Relaxed point defects in Mg3TeSe2 (Imm2)

Each is one defect in a periodic cell, named by the atoms that it adds and removes. Nearby atoms may have rearranged, and its site needn't be the most stable one. Unless it was free, the lattice is the bulk crystal's, which may come from another functional.

Mg in place of one Se atom (Mg25Se15Te8, charge +4), loosely relaxed in r2SCAN+rVV10:
48
Lattice="8.6304 0 -6.0743 -8.6304 0 -6.0743 0 12.9539 0" pbc="T T T"
Mg -0.16 8.96 -11.857
Te 2.149 0.09 -10.581
Se 2.168 8.67 -10.517
Te -2.129 12.76 -10.547
Se -2.289 4.173 -10.402
Se -2.185 8.641 -10.41
Mg -2.03 6.422 -9.28
Mg -2.137 2.017 -8.996
Mg 2.154 10.89 -8.903
Mg -2.151 10.637 -8.807
Mg 2.145 1.823 -8.521
Mg 2.175 7.351 -8.309
Se -4.287 2.094 -7.56
Se 0.051 10.64 -7.492
Se 4.259 10.635 -7.493
Se -4.36 10.743 -7.521
Se -0.086 2.104 -7.426
Se 4.381 2.107 -7.434
Te -0.1 6.352 -7.352
Te -4.267 6.515 -7.36
Te 4.435 6.359 -7.341
Mg 7.84 4.045 -6.294
Mg -3.509 4.063 -6.313
Mg -4.296 12.908 -6.171
Mg -0.023 12.819 -6.093
Mg 4.325 12.821 -6.105
Mg 0.116 4.043 -5.778
Mg 4.204 4.044 -5.781
Mg -6.455 6.591 -5.846
Mg -0.037 8.726 -5.801
Mg 4.364 8.731 -5.792
Mg -4.138 8.978 -5.78
Se 2.162 8.596 -4.476
Te -2.2 12.754 -4.46
Te 2.155 12.926 -4.453
Se -2.026 4.176 -4.335
Se 2.16 4.236 -4.328
Se -2.115 8.632 -4.336
Mg -2.269 6.418 -3.198
Mg 2.169 6.453 -3.16
Mg -2.197 2.024 -2.926
Mg 2.157 10.642 -2.914
Mg 2.151 2.187 -2.829
Mg -2.165 10.626 -2.729
Se -0.044 2.083 -1.493
Se 0.045 10.729 -1.446
Te -0.022 6.492 -1.276
Mg -0.028 12.897 -0.104

Mg in place of one Se atom (Mg25Se15Te8, charge -2), relaxed in r2SCAN+rVV10:
48
Lattice="8.6304 0 -6.0743 -8.6304 0 -6.0743 0 12.9539 0" pbc="T T T"
Mg 0.045 8.66 -11.89
Mg -0.117 3.619 -11.652
Te 2.161 0.143 -10.549
Se -2.121 8.669 -10.451
Se 2.146 9.028 -10.463
Te -2.149 12.942 -10.536
Mg 2.18 2.914 -9.764
Mg -2.162 6.43 -9.142
Mg 2.202 6.75 -9.135
Mg -2.063 2.287 -8.938
Mg -2.128 10.699 -8.887
Mg 2.154 10.955 -8.851
Se -4.233 2.031 -7.614
Se 0.145 2.287 -7.634
Se 4.155 2.285 -7.61
Se -4.318 10.641 -7.507
Te -0.005 6.58 -7.401
Te 4.371 6.584 -7.368
Se -0.006 10.853 -7.416
Se 4.319 10.856 -7.42
Te -4.335 6.304 -7.331
Mg 0.011 0.178 -6.176
Mg 4.294 0.173 -6.162
Mg -4.364 12.859 -6.199
Mg 0.114 4.203 -5.952
Mg 4.221 4.197 -5.927
Mg -4.378 8.653 -5.816
Mg -0.031 8.82 -5.81
Mg 4.354 8.837 -5.798
Mg -4.167 3.641 -5.537
Mg -6.477 5.286 -5.349
Te -2.193 12.944 -4.498
Te 2.147 0.003 -4.42
Se -1.912 4.28 -4.427
Se 2.159 4.28 -4.402
Se 6.272 4.278 -4.437
Se -2.192 8.669 -4.399
Se 2.158 8.658 -4.418
Mg -2.128 6.438 -3.069
Mg 2.169 6.46 -3.044
Mg -2.295 2.278 -2.883
Mg 2.136 2.28 -2.777
Mg -2.199 10.706 -2.839
Mg 2.142 10.666 -2.836
Se -0.126 1.99 -1.549
Se -0.025 10.643 -1.432
Te 0.044 6.314 -1.263
Mg 0.025 12.843 -0.09

Mg in place of one Se atom (Mg25Se15Te8, charge -4), relaxed in r2SCAN+rVV10:
48
Lattice="8.6304 0 -6.0743 -8.6304 0 -6.0743 0 12.9539 0" pbc="T T T"
Mg 0.048 8.806 -12.076
Mg 0.478 3.883 -11.316
Se 2.129 8.62 -10.607
Se -2.045 8.685 -10.585
Se -2.155 4.188 -10.548
Te -2.141 12.912 -10.482
Te 2.188 12.878 -10.474
Mg 2.175 5.63 -9.444
Mg -1.895 6.393 -9.332
Mg 2.153 2.523 -9.136
Mg 2.16 10.58 -8.97
Mg -2.134 10.647 -8.923
Mg -2.074 2.279 -8.849
Te -4.234 6.732 -7.813
Se -4.326 10.821 -7.557
Se 0.003 10.723 -7.473
Se 4.318 10.715 -7.469
Se 0.071 2.093 -7.427
Se 4.249 2.109 -7.43
Se -4.156 2.198 -7.403
Te 0.089 6.378 -7.401
Te 4.221 6.383 -7.383
Mg -4.322 0.034 -6.162
Mg -6.461 5.957 -6.141
Mg 4.247 12.916 -6.054
Mg -4.389 8.802 -5.974
Mg 0.079 12.909 -6.035
Mg -0.07 8.672 -5.899
Mg 4.375 8.675 -5.878
Mg 0.029 4.079 -5.775
Mg 4.28 4.088 -5.766
Mg -4.782 3.874 -5.237
Se 2.144 8.877 -4.59
Se -2.152 4.149 -4.46
Se -2.27 8.664 -4.514
Te -2.179 12.89 -4.413
Te 2.17 0.219 -4.314
Se 2.151 4.268 -4.308
Mg 2.138 6.641 -3.357
Mg -2.45 6.366 -3.265
Mg -2.179 10.627 -2.851
Mg 2.159 10.843 -2.944
Mg -2.224 2.246 -2.763
Mg 2.159 3.336 -1.783
Te -0.11 6.696 -1.717
Se 0.013 10.833 -1.486
Se -0.146 2.185 -1.31
Mg 0.032 0.026 -0.049

Mg in place of one Se atom (Mg25Se15Te8, charge +1, atomic moments summing to 0.3 μB), relaxed in r2SCAN+rVV10:
48
Lattice="8.6304 0 -6.0743 -8.6304 0 -6.0743 0 12.9539 0" pbc="T T T"
Mg -0.114 8.839 -11.946
Mg -0.061 4.203 -11.756
Se 2.122 8.548 -10.545
Se -2.216 8.605 -10.495
Te -2.145 12.927 -10.457
Te 2.206 12.858 -10.503
Se -2.238 4.25 -10.443
Mg -2.136 6.434 -9.154
Mg 2.39 2.298 -9.075
Mg 1.981 6.201 -9.045
Mg -2.144 10.638 -8.904
Mg 2.175 10.63 -8.887
Mg -2.13 2.241 -8.835
Se 0.161 2.217 -7.619
Te 4.261 6.375 -7.5
Se -4.304 10.713 -7.498
Se 0.022 10.722 -7.49
Se 4.328 10.711 -7.487
Se 4.388 2.111 -7.443
Se -4.293 2.152 -7.424
Te -4.327 6.295 -7.317
Te -0.1 6.44 -7.324
Mg 0.075 0.025 -6.217
Mg -4.266 12.893 -6.127
Mg 4.323 12.888 -6.09
Mg 0.015 4.076 -5.853
Mg 4.292 4.107 -5.864
Mg 4.293 8.692 -5.913
Mg -4.264 8.775 -5.874
Mg -6.584 6.279 -5.814
Mg 0.022 8.782 -5.82
Mg -4.484 3.794 -5.432
Te -2.073 0.029 -4.451
Se -2.123 4.188 -4.413
Se 2.159 4.23 -4.418
Se 2.186 8.645 -4.42
Se -2.156 8.68 -4.428
Te 2.157 12.951 -4.403
Mg -2.279 6.426 -3.23
Mg 2.174 6.437 -3.147
Mg -2.154 10.715 -2.851
Mg 2.196 2.25 -2.771
Mg 2.162 10.673 -2.831
Mg -2.066 2.247 -2.738
Te -0.097 6.493 -1.448
Se -0.004 10.786 -1.414
Se 0.079 2.247 -1.272
Mg 0.019 12.952 -0.013

Mg in place of one Se atom (Mg25Se15Te8, charge -1, atomic moments summing to 0.3 μB), relaxed in r2SCAN+rVV10:
48
Lattice="8.6304 0 -6.0743 -8.6304 0 -6.0743 0 12.9539 0" pbc="T T T"
Mg -0.031 8.697 -11.928
Mg -0.172 3.968 -11.721
Te -2.134 12.915 -10.554
Te 2.186 0.111 -10.547
Se -2.366 4.288 -10.47
Se -2.187 8.622 -10.472
Se 2.095 8.916 -10.493
Mg 2.36 2.818 -9.603
Mg -2.23 6.436 -9.091
Mg 1.97 6.736 -9.062
Mg -2.048 2.247 -8.955
Mg -2.139 10.667 -8.916
Mg 2.148 10.881 -8.889
Se 0.199 2.317 -7.702
Se -4.212 2 -7.629
Se 4.241 2.254 -7.583
Te 4.273 6.532 -7.474
Se -4.314 10.645 -7.515
Se -0.009 10.845 -7.453
Se 4.304 10.832 -7.45
Te -4.407 6.279 -7.265
Te -0.131 6.595 -7.314
Mg 4.293 0.12 -6.154
Mg 0.05 0.18 -6.241
Mg -4.324 12.841 -6.191
Mg 0.13 4.181 -5.948
Mg 4.235 4.2 -5.943
Mg 4.315 8.785 -5.866
Mg -4.382 8.694 -5.827
Mg -0.043 8.881 -5.778
Mg -4.081 3.487 -5.524
Mg -6.31 5.229 -5.291
Te -2.133 0.049 -4.504
Te 2.136 0.014 -4.426
Se -1.893 4.258 -4.412
Se 2.18 4.285 -4.411
Se -2.219 8.716 -4.4
Se 2.157 8.654 -4.422
Mg -2.171 6.463 -3.125
Mg 2.132 6.461 -3.047
Mg -2.173 2.286 -2.81
Mg 2.162 2.286 -2.79
Mg 2.148 10.671 -2.845
Mg -2.2 10.752 -2.845
Se -0.029 2.117 -1.411
Se -0.025 10.687 -1.443
Te -0.031 6.365 -1.317
Mg 0.046 12.875 -0.087

Mg in place of one Se atom (Mg25Se15Te8, charge -3, atomic moments summing to 0.2 μB), relaxed in r2SCAN+rVV10:
48
Lattice="8.6304 0 -6.0743 -8.6304 0 -6.0743 0 12.9539 0" pbc="T T T"
Mg 0.024 8.808 -12.056
Mg 0.59 3.813 -11.377
Se -2.046 4.213 -10.553
Se 2.14 8.585 -10.608
Se -2.087 8.664 -10.583
Te -2.123 12.918 -10.497
Te 2.182 12.875 -10.482
Mg 2.093 5.695 -9.363
Mg -1.941 6.407 -9.285
Mg 2.196 2.472 -9.044
Mg 2.16 10.575 -8.982
Mg -2.055 2.28 -8.868
Mg -2.133 10.653 -8.937
Te -4.244 6.682 -7.718
Se -4.321 10.82 -7.57
Se 0.006 10.733 -7.489
Se 4.309 10.729 -7.483
Se 0.076 2.13 -7.423
Se 4.277 2.118 -7.397
Se -4.153 2.178 -7.446
Te 0.052 6.39 -7.377
Te 4.221 6.371 -7.436
Mg -4.32 0.024 -6.168
Mg -6.474 5.994 -6.12
Mg 0.086 12.92 -6.054
Mg -4.367 8.841 -5.969
Mg 4.243 12.909 -6.037
Mg -0.056 8.71 -5.901
Mg 4.358 8.682 -5.926
Mg 4.344 4.105 -5.755
Mg -0.036 4.095 -5.748
Mg -4.906 3.723 -5.312
Se 2.158 8.851 -4.579
Se -2.283 4.186 -4.477
Se -2.251 8.681 -4.503
Te -2.168 12.933 -4.426
Te 2.158 0.221 -4.309
Se 2.157 4.304 -4.335
Mg 2.143 6.646 -3.312
Mg -2.373 6.402 -3.237
Mg -2.185 10.667 -2.86
Mg 2.157 10.838 -2.948
Mg -2.227 2.277 -2.766
Mg 2.17 3.273 -1.888
Te -0.098 6.65 -1.657
Se 0.007 10.809 -1.491
Se -0.132 2.192 -1.317
Mg 0.036 0.007 -0.076

Mg in place of one Te atom (Mg25Se16Te7, charge +4), loosely relaxed in r2SCAN+rVV10:
48
Lattice="8.6304 0 -6.0743 -8.6304 0 -6.0743 0 12.9539 0" pbc="T T T"
Mg 0.041 4.229 -12.024
Mg 0.024 8.72 -12.017
Se 2.165 8.814 -10.592
Se -2.027 4.367 -10.535
Se -2.051 8.604 -10.537
Te -1.957 12.942 -10.53
Mg 2.21 6.464 -9.59
Mg -2.131 6.487 -9.111
Mg -2.146 2.429 -8.966
Mg -2.192 10.514 -8.936
Mg 0.214 12.92 -8.923
Mg 2.331 3.232 -8.279
Mg 2.248 9.562 -8.194
Se -4.258 2.23 -7.557
Te 0.172 6.512 -7.617
Te 4.236 6.479 -7.615
Se 0.094 2.063 -7.495
Te -4.35 6.488 -7.525
Se -4.308 10.737 -7.537
Se 0.041 10.863 -7.463
Se 4.467 2.235 -7.41
Se 4.379 10.709 -7.442
Mg -3.953 0.009 -6.464
Mg 4.233 12.94 -6.237
Mg -4.268 4.226 -5.947
Mg 0.004 4.354 -5.851
Mg -4.312 8.739 -5.928
Mg 4.48 8.671 -5.852
Mg 4.492 4.299 -5.845
Mg -0.048 8.624 -5.808
Mg 0.008 12.948 -5.717
Se 2.226 4.286 -4.617
Se 2.206 8.672 -4.624
Se -6.431 4.125 -4.538
Se -2.139 4.344 -4.548
Se -2.189 8.609 -4.525
Te -2.328 0.002 -4.299
Te 2.312 0.002 -4.335
Mg 2.18 6.478 -3.234
Mg -2.138 6.472 -3.104
Mg -2.126 2.431 -2.909
Mg 2.234 2.377 -2.927
Mg -2.188 10.526 -2.896
Mg 2.2 10.581 -2.928
Se 0.064 2.275 -1.539
Te 0.057 6.476 -1.472
Se 0.022 10.664 -1.55
Mg -0.39 12.948 -0.701

Mg in place of one Te atom (Mg25Se16Te7, charge -2), relaxed in r2SCAN+rVV10:
48
Lattice="8.6304 0 -6.0743 -8.6304 0 -6.0743 0 12.9539 0" pbc="T T T"
Mg 0.065 8.698 -11.99
Mg 0.278 3.135 -11.418
Te -1.887 12.919 -10.558
Se -2.039 4.157 -10.462
Se -2.063 8.662 -10.477
Se 2.204 8.85 -10.496
Se 2.289 4.507 -10.414
Mg 1.101 0.338 -10.333
Mg -2.039 6.407 -9.21
Mg 2.258 6.688 -9.13
Mg 2.226 11.062 -8.966
Mg -2.09 10.693 -8.869
Mg -2.165 2.193 -8.797
Mg 2.031 2.458 -8.803
Te -4.248 6.488 -7.542
Se -4.302 10.735 -7.525
Se -4.381 2.164 -7.422
Se 4.252 2.211 -7.41
Te 0.066 6.496 -7.427
Te 4.385 6.515 -7.362
Se 0.01 10.798 -7.371
Se 4.31 10.763 -7.377
Se -0.1 2.226 -7.219
Mg 4.398 0.012 -6.064
Mg -5.188 12.843 -6.106
Mg -0.192 12.943 -5.952
Mg -4.339 4.249 -5.908
Mg -4.325 8.742 -5.911
Mg 4.436 4.204 -5.806
Mg -0.02 8.774 -5.835
Mg 4.378 8.766 -5.771
Mg -0.022 4.264 -5.729
Se 2.226 4.332 -4.452
Te -2.607 12.919 -4.515
Se -2.234 4.402 -4.438
Se -2.197 8.607 -4.45
Se 2.163 8.623 -4.445
Te 2.144 12.942 -4.384
Mg -2.381 2.285 -2.986
Mg -2.046 6.503 -2.95
Mg 2.106 6.475 -3.016
Mg -2.315 10.664 -2.916
Mg 2.161 2.34 -2.839
Mg 2.171 10.605 -2.833
Se -0.166 2.324 -1.744
Se -0.113 10.57 -1.621
Te 0.064 6.311 -1.228
Mg 0.511 0.008 -0.892

Mg in place of one Te atom (Mg25Se16Te7, charge -4), relaxed in r2SCAN+rVV10:
48
Lattice="8.6304 0 -6.0743 -8.6304 0 -6.0743 0 12.9539 0" pbc="T T T"
Mg 0.015 4.208 -12.001
Mg 0.329 9.909 -11.375
Te -2.09 0.179 -10.543
Se 2.122 4.105 -10.483
Se -2.108 4.322 -10.473
Se 2.238 8.293 -10.504
Se -1.995 8.715 -10.51
Mg 0.822 12.479 -9.999
Mg 2.762 10.62 -9.369
Mg -2.07 6.551 -9.166
Mg 2.13 1.835 -9.055
Mg 2.163 6.239 -9.088
Mg -2.053 10.775 -8.954
Mg -2.238 2.332 -8.795
Se -4.261 10.759 -7.625
Se 4.271 2.215 -7.477
Te -4.279 6.53 -7.495
Se -4.358 2.185 -7.384
Se -0.054 2.263 -7.391
Te 4.348 6.442 -7.374
Te 0.021 6.498 -7.352
Se 0.019 10.823 -7.382
Se 4.406 10.721 -7.318
Mg -0.165 0.043 -6.053
Mg 4.318 0.032 -6.106
Mg -4.395 4.234 -5.907
Mg -4.381 8.904 -5.874
Mg -0.047 4.207 -5.774
Mg 4.359 4.157 -5.805
Mg 4.443 8.728 -5.751
Mg -0.015 8.859 -5.785
Mg -5.284 12.48 -5.623
Te -2.467 0.058 -4.53
Se -2.22 8.609 -4.468
Se 2.207 8.618 -4.459
Te 2.106 0.064 -4.447
Se 2.173 4.287 -4.415
Se -2.248 4.361 -4.431
Mg -2.088 6.497 -3
Mg 2.105 6.472 -3.028
Mg -2.316 10.721 -2.989
Mg -2.272 2.272 -2.925
Mg 2.202 10.681 -2.889
Mg 2.2 2.286 -2.764
Se -0.091 10.629 -1.749
Se -0.104 2.3 -1.575
Te 0.021 6.57 -1.289
Mg 0.595 12.895 -0.618

Mg in place of one Te atom (Mg25Se16Te7, charge -1, atomic moments summing to 0.2 μB), relaxed in r2SCAN+rVV10:
48
Lattice="8.6304 0 -6.0743 -8.6304 0 -6.0743 0 12.9539 0" pbc="T T T"
Mg 0.026 4.104 -11.904
Mg 0.041 8.816 -11.907
Te -1.71 0.001 -10.579
Se -2.111 4.263 -10.45
Se -2.099 8.671 -10.454
Se 2.157 4.245 -10.437
Se 2.181 8.75 -10.445
Mg 1.34 0.061 -10.318
Mg 2.17 6.5 -9.194
Mg -2.129 6.468 -9.114
Mg -2.084 2.219 -8.861
Mg -2.06 10.726 -8.879
Mg 2.208 10.83 -8.761
Mg 2.141 2.215 -8.709
Se -4.306 2.193 -7.526
Se -4.282 10.739 -7.548
Te -4.329 6.47 -7.445
Te 0.027 6.469 -7.423
Te 4.3 6.482 -7.408
Se -0.061 2.201 -7.263
Se 4.339 2.191 -7.325
Se -0.013 10.764 -7.312
Se 4.366 10.766 -7.32
Mg -5.043 12.923 -6.25
Mg 4.488 0.002 -5.978
Mg -0.179 12.943 -5.952
Mg -4.381 4.167 -5.882
Mg -4.358 8.777 -5.887
Mg -0.066 4.239 -5.765
Mg 4.366 4.231 -5.796
Mg -0.041 8.725 -5.807
Mg 4.37 8.726 -5.79
Se 2.163 4.336 -4.453
Se 2.165 8.61 -4.457
Te -2.589 12.941 -4.506
Se -2.26 4.344 -4.424
Se -2.227 8.618 -4.441
Te 2.16 12.947 -4.372
Mg -2.165 6.485 -3.01
Mg 2.129 6.474 -3.046
Mg -2.328 2.262 -2.922
Mg 2.181 2.348 -2.852
Mg 2.189 10.592 -2.853
Mg -2.3 10.679 -2.911
Se -0.107 2.348 -1.645
Se -0.085 10.591 -1.625
Te 0.005 6.464 -1.291
Mg 0.577 -0.001 -0.87

Mg in place of one Te atom (Mg25Se16Te7, charge -3, atomic moments summing to 0.2 μB), relaxed in r2SCAN+rVV10:
48
Lattice="8.6304 0 -6.0743 -8.6304 0 -6.0743 0 12.9539 0" pbc="T T T"
Mg 0.044 4.18 -11.993
Mg 0.318 9.975 -11.365
Te -2.075 0.085 -10.523
Se 2.163 4.179 -10.478
Se -2.077 4.283 -10.467
Se -1.993 8.772 -10.482
Se 2.316 8.501 -10.433
Mg 0.926 12.726 -10.294
Mg -2.02 6.544 -9.208
Mg 2.239 6.345 -9.128
Mg 2.153 1.939 -9.018
Mg 2.239 10.706 -8.976
Mg -2.184 2.276 -8.81
Mg -2.11 10.759 -8.84
Te -4.241 6.451 -7.546
Se -4.317 10.755 -7.475
Se -4.355 2.161 -7.415
Se -0.042 2.183 -7.353
Se 4.274 2.208 -7.441
Te 4.386 6.449 -7.365
Te 0.068 6.467 -7.395
Se 4.318 10.744 -7.373
Se 0.003 10.749 -7.305
Mg 4.32 0.023 -6.082
Mg -0.19 12.949 -5.986
Mg -4.367 4.209 -5.899
Mg -4.322 8.72 -5.925
Mg -5.247 12.861 -5.88
Mg -0.025 4.178 -5.8
Mg 4.386 4.171 -5.799
Mg 4.463 8.749 -5.782
Mg 0.01 8.753 -5.754
Se -2.206 8.556 -4.46
Se 2.244 8.601 -4.451
Te -2.548 12.939 -4.513
Te 2.103 0.008 -4.4
Se -2.224 4.342 -4.448
Se 2.186 4.287 -4.438
Mg 2.114 6.448 -3.028
Mg -2.047 6.451 -2.968
Mg -2.341 10.652 -2.966
Mg -2.314 2.253 -2.948
Mg 2.204 10.617 -2.852
Mg 2.186 2.301 -2.805
Se -0.117 10.57 -1.753
Se -0.126 2.33 -1.64
Te 0.064 6.566 -1.25
Mg 0.539 12.9 -0.858

One interstitial Mg atom (Mg49Se32Te16, charge +2), relaxed in r2SCAN+rVV10:
97
Lattice="8.6304 0 -12.1486 8.6304 0 12.1486 8.6304 -12.9539 0" pbc="T T T"
Se 15.108 -8.639 -10.56
Se 10.787 -4.313 -10.561
Mg 17.263 -12.951 -8.98
Mg 14.973 -10.544 -8.914
Mg 10.923 -2.408 -8.916
Se 17.265 -10.859 -7.516
Se 12.907 -10.76 -7.472
Te 12.948 -6.476 -7.473
Se 12.988 -2.192 -7.473
Se 8.632 -2.092 -7.517
Mg 12.925 -8.742 -5.875
Mg 12.97 -4.21 -5.876
Mg 17.264 -8.72 -5.843
Mg 8.632 -4.23 -5.844
Mg 8.634 0.001 -5.811
Se 10.776 -8.652 -4.469
Se 15.101 -8.69 -4.478
Se 19.426 -8.69 -4.478
Se 6.47 -4.262 -4.478
Se 10.794 -4.262 -4.478
Se 15.119 -4.3 -4.469
Te 19.507 -12.952 -4.345
Te 6.39 0 -4.345
Mg 10.783 -6.465 -3.125
Mg 15.113 -6.487 -3.125
Mg 10.783 -10.655 -2.875
Mg 15.113 -2.297 -2.875
Mg 15.1 -10.635 -2.811
Mg 19.427 -10.634 -2.81
Mg 6.469 -2.318 -2.81
Mg 10.796 -2.318 -2.81
Se 17.263 -10.77 -1.416
Se 8.633 -10.74 -1.427
Se 12.923 -10.739 -1.421
Se 21.604 -10.739 -1.42
Te 8.634 -6.451 -1.409
Te 12.948 -6.477 -1.428
Te 17.263 -6.501 -1.411
Se 4.292 -2.213 -1.42
Se 8.632 -2.183 -1.416
Se 12.973 -2.213 -1.42
Se 17.263 -2.212 -1.427
Mg 4.451 0.001 -0.186
Mg 12.814 0.001 -0.186
Mg 8.632 0.001 -0.06
Mg 17.263 -8.765 0.189
Mg 8.633 -8.728 0.16
Mg 12.959 -8.731 0.177
Mg 21.568 -8.731 0.178
Mg 4.327 -4.221 0.177
Mg 8.632 -4.187 0.19
Mg 12.936 -4.222 0.177
Mg 17.262 -4.225 0.159
Te 23.671 -12.951 1.631
Se 15.105 -8.667 1.603
Se 19.422 -8.668 1.603
Se 10.789 -8.641 1.589
Se 6.473 -4.285 1.603
Se 10.791 -4.286 1.604
Se 15.107 -4.312 1.588
Te 2.225 0 1.63
Te 6.468 0.001 1.659
Te 10.796 0 1.66
Mg 6.468 -6.456 2.961
Mg 10.799 -6.458 2.961
Mg 15.098 -6.495 2.961
Mg 19.429 -6.496 2.96
Mg 15.131 -10.649 3.218
Mg 19.397 -10.65 3.219
Mg 10.927 -10.546 3.233
Mg 14.971 -2.406 3.232
Mg 6.498 -2.303 3.219
Mg 10.766 -2.303 3.219
Se 12.991 -10.761 4.676
Se 17.264 -10.752 4.651
Te 8.634 -6.511 4.661
Te 12.949 -6.477 4.676
Te 17.264 -6.439 4.66
Se 8.632 -2.2 4.65
Se 12.907 -2.192 4.675
Mg 4.35 0 6.014
Mg 8.633 0.001 5.987
Mg 12.917 0 6.014
Mg 17.263 -8.739 6.246
Mg 8.632 -4.211 6.247
Mg 12.971 -8.743 6.273
Mg 12.924 -4.21 6.272
Se 15.12 -8.653 7.68
Se 10.776 -4.3 7.679
Te 6.497 0.001 7.72
Te 10.77 0.001 7.721
Mg 10.783 -6.487 9.023
Mg 15.114 -6.465 9.024
Mg 15.114 -10.656 9.273
Mg 10.782 -2.297 9.273
Te 12.948 -6.476 10.721
Mg 8.633 0.001 11.955
